Relaxed point defects in InAsSe (Pm)

Each is one defect in a periodic cell, named by the atoms that it adds and removes. Nearby atoms may have rearranged, and its site needn't be the most stable one. Unless it was free, the lattice is the bulk crystal's, which may come from another functional.

One Se vacancy (As24In24Se23), relaxed in r2SCAN+rVV10:
71
Lattice="-13.9025 0 0.1174 -18.5235 11.5296 -6.6795 -18.5235 -11.5296 -6.6795" pbc="T T T"
As -36.454 -3.853 -10.855
As -36.449 0.012 -10.862
As -36.449 3.831 -10.862
As -43.334 -3.883 -10.768
As -43.308 -0.011 -10.757
As -34.803 1.922 -10.763
As -43.308 3.855 -10.757
As -41.693 -1.959 -10.683
As -34.828 -1.922 -10.737
As -41.672 1.922 -10.694
Se -31.442 -5.751 -8.074
Se -24.514 -5.679 -8.1
Se -31.435 -1.899 -8.084
Se -31.46 1.922 -8.121
Se -31.435 5.742 -8.084
Se -24.526 -1.676 -8.043
Se -24.526 5.519 -8.043
Se -34.948 -7.666 -7.529
Se -27.961 -7.67 -7.51
Se -34.951 -3.792 -7.511
Se -27.977 -3.822 -7.537
Se -34.973 0.049 -7.527
Se -27.9 0.026 -7.521
Se -34.973 3.794 -7.527
Se -27.9 3.817 -7.521
Se -34.951 7.635 -7.511
Se -27.977 7.665 -7.537
In -32.478 -7.681 -6.631
In -25.486 -7.648 -6.633
In -32.472 -3.818 -6.626
In -25.507 -3.707 -6.646
In -32.488 0.023 -6.638
In -25.403 0.394 -6.6
In -25.403 3.449 -6.6
In -32.488 3.821 -6.638
In -25.507 7.551 -6.646
In -32.472 7.662 -6.626
In -25.486 11.491 -6.633
In -22.378 -9.608 -6.52
In -22.384 -5.73 -6.505
In -22.389 -1.864 -6.474
In -29.353 1.922 -6.497
In -22.494 1.922 -6.483
In -22.389 5.708 -6.474
In -22.384 9.573 -6.505
In -29.342 -9.608 -6.446
In -29.346 -5.746 -6.421
In -29.325 -1.88 -6.44
In -29.325 5.723 -6.44
In -29.346 9.59 -6.421
As -17.931 -3.833 -4.175
As -17.936 0.009 -4.186
As -17.936 3.834 -4.186
As -16.304 -5.765 -4.058
As -24.811 -3.804 -4.088
As -16.297 -1.909 -4.076
As -16.294 1.922 -4.117
As -16.297 5.752 -4.076
As -23.169 -5.728 -4.003
As -23.17 -1.888 -3.968
As -24.798 0.045 -4.001
As -24.798 3.798 -4.001
As -23.17 5.731 -3.968
As -23.172 1.922 -3.914
Se -5.99 -2.008 -1.42
Se -12.918 -1.936 -1.394
Se -12.923 1.922 -1.406
Se -5.99 1.922 -1.425
Se -16.424 -0.021 -0.849
Se -9.438 -0.016 -0.831
In -13.954 -0.005 0.048
